Relaxed crystal structures

LuInF6 (Fm-3m), relaxed in PBE0:
{"group": "Fm-3m", "cell": {"a": 8.422}, "sites": [["Lu", "4a", 0, 0, 0], ["In", "4b", 0.5, 0.5, 0.5], ["F", "24e", 0.2538, 0, 0]]}

CaHfF6 (Fm-3m), relaxed in PBE0:
{"group": "Fm-3m", "cell": {"a": 8.526}, "sites": [["Ca", "4a", 0, 0, 0], ["Hf", "4b", 0.5, 0.5, 0.5], ["F", "24e", 0.265, 0, 0]]}

NaPF6 (Fm-3m), relaxed in PBE0:
{"group": "Fm-3m", "cell": {"a": 7.842}, "sites": [["Na", "4a", 0, 0, 0], ["P", "4b", 0.5, 0.5, 0.5], ["F", "24e", 0.2948, 0, 0]]}

LuAlF6 (Fm-3m), relaxed in PBE0:
{"group": "Fm-3m", "cell": {"a": 7.883}, "sites": [["Lu", "4a", 0, 0, 0], ["Al", "4b", 0.5, 0.5, 0.5], ["F", "24e", 0.271, 0, 0]]}

YAlF6 (Fm-3m), relaxed in PBE0:
{"group": "Fm-3m", "cell": {"a": 7.953}, "sites": [["Y", "4a", 0, 0, 0], ["Al", "4b", 0.5, 0.5, 0.5], ["F", "24e", 0.2729, 0, 0]]}

LiPF6 (Fm-3m), relaxed in PBE0:
{"group": "Fm-3m", "cell": {"a": 7.313}, "sites": [["Li", "4a", 0, 0, 0], ["P", "4b", 0.5, 0.5, 0.5], ["F", "24e", 0.2801, 0, 0]]}

CaSiF6 (Fm-3m), relaxed in PBE0:
{"group": "Fm-3m", "cell": {"a": 7.889}, "sites": [["Ca", "4a", 0, 0, 0], ["Si", "4b", 0.5, 0.5, 0.5], ["F", "24e", 0.2859, 0, 0]]}

MgSiF6 (Fm-3m), relaxed in PBE0:
{"group": "Fm-3m", "cell": {"a": 7.334}, "sites": [["Mg", "4a", 0, 0, 0], ["Si", "4b", 0.5, 0.5, 0.5], ["F", "24e", 0.2702, 0, 0]]}

KPF6 (F-43m), relaxed in PBE0:
{"group": "F-43m", "cell": {"a": 8.228}, "sites": [["K", "4c", 0.25, 0.25, 0.25], ["P", "4a", 0, 0, 0], ["F", "24f", 0.1959, 0, 0]]}

SrSiF6 (F-43m), relaxed in PBE0:
{"group": "F-43m", "cell": {"a": 7.648}, "sites": [["Sr", "4c", 0.25, 0.25, 0.25], ["Si", "4a", 0, 0, 0], ["F", "24f", 0.2204, 0, 0]]}

BaSiF6 (F-43m), relaxed in PBE0:
{"group": "F-43m", "cell": {"a": 8.023}, "sites": [["Ba", "4c", 0.25, 0.25, 0.25], ["Si", "4a", 0, 0, 0], ["F", "24f", 0.2107, 0, 0]]}

NaPF6 (F-43m), relaxed in PBE0:
{"group": "F-43m", "cell": {"a": 7.605}, "sites": [["Na", "4c", 0.25, 0.25, 0.25], ["P", "4a", 0, 0, 0], ["F", "24f", 0.2118, 0, 0]]}

SrSiF6 (Fm-3m), relaxed in PBE0:
{"group": "Fm-3m", "cell": {"a": 8.211}, "sites": [["Sr", "4a", 0, 0, 0], ["Si", "4b", 0.5, 0.5, 0.5], ["F", "24e", 0.2941, 0, 0]]}

BaSiF6 (Fm-3m), relaxed in PBE0:
{"group": "Fm-3m", "cell": {"a": 8.569}, "sites": [["Ba", "4a", 0, 0, 0], ["Si", "4b", 0.5, 0.5, 0.5], ["F", "24e", 0.3025, 0, 0]]}
